Relaxed structures: Fm-3m TiC(100) on Pnma IrSi(101)

9 cells of TiC(100) on 3 of IrSi(101), with [011] along [1-1-1]; the film is strained by +1.4% and −4.8% in the plane and +1.1% along its normal. The learned potential PET-MAD placed the film on the substrate, for up to three pairs of terminations. DFT then relaxed up to 6 Å on each side of the interface, with the rest of the substrate held and the rest of the film rigid, and the same atoms of each slab alone.

The interface (54 C, 36 Ir, 36 Si and 54 Ti atoms), relaxed in r2SCAN+rVV10:
180
Lattice="3.2476 8.3399 0 -9.7429 0 0 0 0 38.4" pbc="T T F"
Si -5.692 4.07 7.34
Si -2.444 4.07 7.34
Si 0.804 4.07 7.34
Si -8.936 0.392 7.771
Si -5.689 0.392 7.771
Si -2.441 0.392 7.771
Ir -7.312 2.258 7.937
Ir -4.065 2.258 7.937
Ir -0.817 2.258 7.937
Ir -5.688 6.362 8.076
Ir -2.44 6.362 8.076
Ir 0.808 6.362 8.076
Ir -4.064 8.289 9.631
Ir -0.816 8.289 9.631
Ir 2.431 8.289 9.631
Ir -5.687 4.035 9.711
Ir -2.44 4.035 9.711
Ir 0.808 4.035 9.711
Si -7.31 5.847 9.775
Si -4.062 5.847 9.775
Si -0.815 5.847 9.775
Si -7.308 2.252 10.358
Si -4.06 2.252 10.358
Si -0.812 2.252 10.358
Si -8.934 0.346 11.353
Si -5.686 0.346 11.353
Si -2.439 0.346 11.353
Si -5.681 5.109 11.874
Si -2.434 5.109 11.874
Si 0.814 5.109 11.874
Ir -5.683 2.663 12.104
Ir -2.436 2.663 12.104
Ir 0.812 2.663 12.104
Ir -4.06 6.856 12.053
Ir -0.812 6.856 12.053
Ir 2.436 6.856 12.053
Ir -2.463 0.405 13.746
Ir -8.891 0.4 13.78
Ir -5.686 0.412 13.78
Ir -7.298 4.606 13.802
Ir -4.086 4.644 13.815
Ir -0.816 4.592 13.807
Si -0.808 2.14 13.948
Si -7.297 2.192 13.992
Si -4.063 2.204 13.973
Si -0.782 6.945 14.464
Si 2.397 6.948 14.485
Si -4.033 6.978 14.567
Si -2.431 5.079 15.447
Si -5.69 5.01 15.538
Si 0.801 5.045 15.454
Si -8.922 1.406 15.946
Si -2.435 1.425 15.927
Si -5.639 1.459 15.967
Ir -0.787 3.079 16.232
Ir -4.037 3.165 16.218
Ir -5.772 7.322 16.233
Ir 0.784 7.433 16.241
Ir -7.266 3.192 16.283
Ir -2.241 7.491 16.294
Ir -7.528 0.885 17.822
Ir -2.366 5.131 17.806
Ir 0.654 5.116 17.8
Si -4.01 6.869 17.906
Si 2.397 6.6 17.96
Ir -0.766 0.836 18.116
Ir -3.891 1.124 18.119
Si -2.31 2.835 18.126
Ir -5.509 5.032 18.074
Si -5.885 2.541 18.313
Si 0.634 2.833 18.335
Si -0.92 6.963 18.263
C -4.147 7.823 19.71
C -2.345 4.062 19.789
C 1.593 6 19.919
C -0.58 0.457 20.225
C -3.488 1.323 20.24
C -6.313 2.33 20.222
C 0.542 3.149 20.241
Ti -0.41 5.036 20.244
C -5.257 5.073 20.217
Ti -3.287 5.957 20.243
Ti -6.152 6.932 20.222
C -1.276 6.908 20.194
Ti -5.447 0.427 20.264
Ti -8.332 1.335 20.325
Ti -4.358 3.193 20.264
Ti -7.234 4.169 20.258
Ti 0.706 7.86 20.274
Ti -1.445 2.262 20.435
C -7.24 4.142 22.35
C -6.148 6.907 22.349
C -5.452 0.411 22.36
Ti -0.55 0.396 22.429
C -8.302 1.326 22.392
Ti -3.461 1.344 22.409
Ti -6.335 2.271 22.404
C -1.463 2.272 22.434
C -4.33 3.208 22.37
Ti 0.537 3.212 22.43
C -0.38 5.049 22.354
Ti -5.242 5.062 22.369
C -3.263 5.975 22.354
Ti 1.608 5.98 22.44
Ti -1.289 6.896 22.389
C 0.707 7.825 22.359
Ti -2.364 4.128 22.495
Ti -4.159 7.826 22.493
C 1.611 5.979 24.545
Ti -5.418 0.418 24.579
C -0.555 0.417 24.567
C -3.449 1.338 24.563
Ti -8.314 1.351 24.59
C -6.321 2.279 24.561
Ti -1.454 2.265 24.602
Ti -4.357 3.197 24.573
C 0.535 3.196 24.568
Ti -7.222 4.124 24.577
C -2.359 4.127 24.555
C -5.247 5.053 24.563
Ti -0.369 5.058 24.584
Ti -3.261 5.975 24.592
Ti -6.15 6.897 24.581
C -1.274 6.904 24.563
C -4.161 7.829 24.551
Ti 0.702 7.834 24.577
Ti -0.554 0.418 26.744
Ti -3.44 1.344 26.744
Ti -6.327 2.271 26.744
Ti 0.529 3.198 26.744
Ti -2.358 4.124 26.744
Ti -5.245 5.051 26.744
Ti 1.611 5.978 26.744
Ti -1.275 6.904 26.744
Ti -4.162 7.831 26.744
C -5.425 0.417 26.756
C -8.312 1.343 26.756
C -1.456 2.27 26.756
C -4.342 3.197 26.756
C -7.229 4.123 26.756
C -0.373 5.05 26.756
C -3.26 5.977 26.756
C -6.147 6.903 26.756
C 0.709 7.83 26.756
Ti -5.425 0.419 28.905
C -0.556 0.417 28.928
Ti -8.311 1.345 28.905
C -3.442 1.343 28.928
C -6.329 2.27 28.928
Ti -1.455 2.272 28.905
Ti -4.342 3.199 28.905
C 0.527 3.197 28.928
Ti -7.229 4.125 28.905
C -2.36 4.123 28.928
C -5.247 5.05 28.928
Ti -0.373 5.052 28.905
Ti -3.26 5.979 28.905
C 1.609 5.977 28.928
Ti -6.146 6.905 28.905
C -1.277 6.903 28.928
C -4.164 7.83 28.928
Ti 0.71 7.832 28.905
Ti -0.554 0.418 31.018
Ti -3.441 1.344 31.018
Ti -6.328 2.271 31.018
Ti 0.528 3.198 31.018
Ti -2.359 4.124 31.018
Ti -5.245 5.051 31.018
Ti 1.611 5.978 31.018
Ti -1.276 6.904 31.018
Ti -4.163 7.831 31.018
C -5.426 0.418 31.127
C -8.312 1.344 31.127
C -1.456 2.271 31.127
C -4.343 3.198 31.127
C -7.23 4.124 31.127
C -0.374 5.051 31.127
C -3.261 5.978 31.127
C -6.147 6.904 31.127
C 0.709 7.831 31.127

The strained slab of Fm-3m TiC(100) alone (54 C and 54 Ti atoms), relaxed in r2SCAN+rVV10:
108
Lattice="3.2476 8.3399 0 -9.7429 0 0 0 0 24" pbc="T T F"
C -0.54 0.429 6.519
C -3.426 1.356 6.519
C -6.313 2.283 6.519
C 0.543 3.209 6.519
C -2.344 4.136 6.519
C -5.231 5.063 6.519
C 1.625 5.989 6.519
C -1.261 6.916 6.519
C -4.148 7.843 6.519
Ti -5.411 0.429 6.624
Ti -8.298 1.356 6.624
Ti -1.442 2.283 6.624
Ti -4.329 3.209 6.624
Ti -7.215 4.136 6.624
Ti -0.359 5.063 6.624
Ti -3.246 5.989 6.624
Ti -6.133 6.916 6.624
Ti 0.723 7.843 6.624
C -5.411 0.429 8.722
C -8.298 1.356 8.722
C -1.442 2.283 8.722
C -4.329 3.209 8.722
C -7.215 4.136 8.722
C -0.359 5.062 8.722
C -3.246 5.989 8.722
C -6.133 6.916 8.722
C 0.723 7.843 8.722
Ti -0.54 0.429 8.753
Ti -3.426 1.356 8.753
Ti -6.313 2.283 8.753
Ti 0.543 3.209 8.753
Ti -2.344 4.136 8.753
Ti -5.231 5.063 8.753
Ti 1.625 5.989 8.753
Ti -1.261 6.916 8.753
Ti -4.148 7.843 8.753
Ti -5.411 0.429 10.917
C -0.539 0.429 10.902
Ti -8.298 1.356 10.917
C -3.426 1.356 10.902
C -6.313 2.282 10.902
Ti -1.442 2.282 10.917
Ti -4.328 3.209 10.917
C 0.543 3.209 10.902
Ti -7.215 4.136 10.917
C -2.344 4.136 10.902
C -5.231 5.062 10.902
Ti -0.359 5.062 10.917
Ti -3.246 5.989 10.917
C 1.626 5.989 10.902
Ti -6.133 6.916 10.917
C -1.261 6.916 10.902
C -4.148 7.842 10.902
Ti 0.724 7.842 10.917
C -5.41 0.428 13.097
Ti -0.539 0.429 13.085
C -8.297 1.355 13.097
Ti -3.426 1.356 13.085
Ti -6.313 2.283 13.085
C -1.441 2.282 13.097
C -4.328 3.208 13.097
Ti 0.543 3.209 13.085
C -7.215 4.135 13.097
Ti -2.343 4.136 13.085
Ti -5.23 5.063 13.085
C -0.359 5.062 13.097
C -3.245 5.988 13.097
Ti 1.626 5.989 13.085
C -6.132 6.915 13.097
Ti -1.261 6.916 13.085
Ti -4.148 7.843 13.085
C 0.724 7.842 13.097
Ti -5.41 0.43 15.246
Ti -8.297 1.357 15.246
Ti -1.441 2.284 15.246
Ti -4.328 3.21 15.246
Ti -7.214 4.137 15.246
Ti -0.358 5.063 15.246
Ti -3.245 5.99 15.246
Ti -6.132 6.917 15.246
Ti 0.724 7.843 15.246
C -0.541 0.428 15.269
C -3.428 1.355 15.269
C -6.315 2.281 15.269
C 0.541 3.208 15.269
C -2.345 4.135 15.269
C -5.232 5.062 15.269
C 1.624 5.988 15.269
C -1.263 6.915 15.269
C -4.15 7.841 15.269
Ti -0.54 0.429 17.359
Ti -3.427 1.356 17.359
Ti -6.314 2.283 17.359
Ti 0.543 3.209 17.359
Ti -2.344 4.136 17.359
Ti -5.231 5.062 17.359
Ti 1.625 5.989 17.359
Ti -1.262 6.916 17.359
Ti -4.149 7.843 17.359
C -5.411 0.429 17.467
C -8.298 1.356 17.467
C -1.442 2.282 17.467
C -4.329 3.209 17.467
C -7.215 4.136 17.467
C -0.359 5.062 17.467
C -3.246 5.989 17.467
C -6.133 6.916 17.467
C 0.723 7.842 17.467
